Relaxed structures: Fm-3m Al(110) on Fdd2 Au2O3(110)

3 cells of Al(110) on 1 of Au2O3(110), with [001] along [001]; the film is strained by −1.5% and −3.3% in the plane and +2.8% along its normal. The learned potential PET-MAD placed the film on the substrate, for up to three pairs of terminations. DFT then relaxed up to 6 Å on each side of the interface, with the rest of the substrate held and the rest of the film rigid, and the same atoms of each slab alone.

The interface (27 Al, 24 Au and 36 O atoms), relaxed in r2SCAN+rVV10:
87
Lattice="3.8468 0 0 0 8.315 0 0 0 50.4" pbc="T T F"
O 0.167 3.611 6.762
Au 0.316 5.36 7.662
O 3.359 1.013 7.904
Au 2.754 2.865 8.082
O 2.236 5.011 8.126
O 0.481 6.811 9.147
Au 0.859 0.483 9.269
O 1.38 2.389 9.529
Au 1.891 5.619 10.084
O 2.157 0.024 10.713
O 3.134 4.237 10.724
Au 1.898 2.879 11.439
O 1.437 6.025 11.986
Au 0.94 7.958 12.2
O 0.482 1.623 12.259
O 2.405 3.504 13.304
Au 2.864 5.484 13.364
O 3.367 7.418 13.601
Au 3.825 2.235 14.109
O 1.222 0.893 14.82
O 0.26 5.05 14.82
Au 3.825 7.865 15.531
O 3.367 2.683 16.039
Au 2.864 4.617 16.276
O 2.405 6.597 16.336
O 0.482 0.162 17.381
Au 0.94 2.143 17.441
O 1.444 4.077 17.678
Au 1.902 7.209 18.186
O 2.184 1.709 18.897
O 3.146 5.867 18.897
Au 1.902 4.524 19.608
O 1.444 7.656 20.116
Au 0.94 1.275 20.353
O 0.482 3.256 20.412
O 2.405 5.136 21.458
Au 2.864 7.116 21.517
O 3.367 0.735 21.754
Au 3.825 3.868 22.262
O 1.222 2.525 22.973
O 0.26 6.683 22.973
Au 3.825 1.183 23.684
O 3.367 4.315 24.192
Au 2.864 6.249 24.429
O 2.405 8.229 24.489
O 0.461 1.808 25.523
Au 0.938 3.783 25.582
O 1.464 5.704 25.842
Au 1.859 0.531 26.326
O 2.235 3.359 26.985
O 3.137 7.563 27.069
Au 1.994 6.121 27.766
O 1.377 0.992 28.216
Au 1.177 2.934 28.559
O 0.817 4.855 28.836
O 2.505 6.658 29.588
Au 3.467 0.158 29.659
O 0.349 2.179 30.362
Al 2.166 1.956 30.885
Au 0.857 5.935 30.896
O 2.204 3.327 32
Al 2.929 4.938 32.138
Al 3.068 7.83 32.061
Al 1.141 6.288 33.528
Al 1.171 0.708 33.628
Al 1.25 3.373 33.6
Al 3.121 4.866 34.949
Al 3.09 7.642 35.015
Al 3.134 2.079 35.056
Al 1.199 6.261 36.426
Al 1.178 0.713 36.471
Al 1.193 3.505 36.453
Al 3.116 2.124 37.902
Al 3.116 4.895 37.902
Al 3.116 7.667 37.902
Al 1.192 0.735 39.366
Al 1.192 3.506 39.366
Al 1.192 6.278 39.366
Al 3.118 2.117 40.785
Al 3.118 4.888 40.785
Al 3.118 7.66 40.785
Al 1.195 0.726 42.261
Al 1.195 3.498 42.261
Al 1.195 6.269 42.261
Al 3.119 2.11 43.652
Al 3.119 4.881 43.652
Al 3.119 7.653 43.652

The slab of Fdd2 Au2O3(110) alone (24 Au and 36 O atoms), relaxed in r2SCAN+rVV10:
60
Lattice="3.8468 0 0 0 8.315 0 0 0 38.4" pbc="T T F"
O 0.167 3.611 6.994
Au 0.316 5.36 7.894
O 3.359 1.013 8.136
Au 2.754 2.865 8.314
O 2.236 5.011 8.358
O 0.481 6.811 9.379
Au 0.859 0.483 9.501
O 1.38 2.389 9.761
Au 1.891 5.619 10.316
O 2.157 0.024 10.945
O 3.134 4.237 10.955
Au 1.898 2.879 11.67
O 1.437 6.025 12.218
Au 0.94 7.958 12.431
O 0.482 1.623 12.491
O 2.405 3.504 13.536
Au 2.864 5.484 13.596
O 3.367 7.418 13.833
Au 3.825 2.235 14.341
O 1.222 0.893 15.052
O 0.26 5.05 15.052
Au 3.825 7.865 15.763
O 3.367 2.683 16.271
Au 2.864 4.617 16.508
O 2.405 6.597 16.567
O 0.482 0.162 17.613
Au 0.94 2.143 17.672
O 1.444 4.077 17.909
Au 1.902 7.209 18.417
O 2.184 1.709 19.128
O 3.146 5.867 19.128
Au 1.902 4.524 19.84
O 1.444 7.656 20.348
Au 0.94 1.275 20.584
O 0.482 3.256 20.644
O 2.405 5.136 21.689
Au 2.864 7.116 21.749
O 3.367 0.735 21.986
Au 3.825 3.868 22.494
O 1.222 2.525 23.205
O 0.26 6.683 23.205
Au 3.825 1.183 23.916
O 3.367 4.315 24.424
Au 2.864 6.249 24.661
O 2.405 8.229 24.721
O 0.479 1.807 25.745
Au 0.959 3.79 25.814
O 1.484 5.697 26.098
Au 1.871 0.526 26.543
O 2.222 3.352 27.236
O 3.091 7.52 27.297
Au 1.87 6.2 28.078
O 1.321 0.988 28.427
Au 0.989 2.928 28.713
O 0.565 4.862 28.921
Au 2.829 0.574 29.796
O 2.206 7.007 29.836
O 3.635 2.324 30.169
Au 0.059 5.061 30.978
O 2.007 4.883 31.361

The strained slab of Fm-3m Al(110) alone (27 Al atoms), relaxed in r2SCAN+rVV10:
27
Lattice="3.8468 0 0 0 8.315 0 0 0 25.6" pbc="T T F"
Al 3.113 2.085 7.09
Al 3.113 4.857 7.09
Al 3.113 7.628 7.09
Al 1.19 0.699 8.456
Al 1.19 3.471 8.456
Al 1.19 6.243 8.456
Al 3.113 2.086 9.931
Al 3.113 4.858 9.931
Al 3.113 7.629 9.931
Al 1.19 0.701 11.29
Al 1.19 3.472 11.29
Al 1.19 6.244 11.29
Al 3.113 2.088 12.797
Al 3.113 4.86 12.797
Al 3.113 7.632 12.797
Al 1.188 0.7 14.261
Al 1.188 3.471 14.261
Al 1.188 6.243 14.261
Al 3.115 2.081 15.68
Al 3.115 4.853 15.68
Al 3.115 7.625 15.68
Al 1.191 0.691 17.156
Al 1.191 3.462 17.156
Al 1.191 6.234 17.156
Al 3.115 2.075 18.547
Al 3.115 4.846 18.547
Al 3.115 7.618 18.547
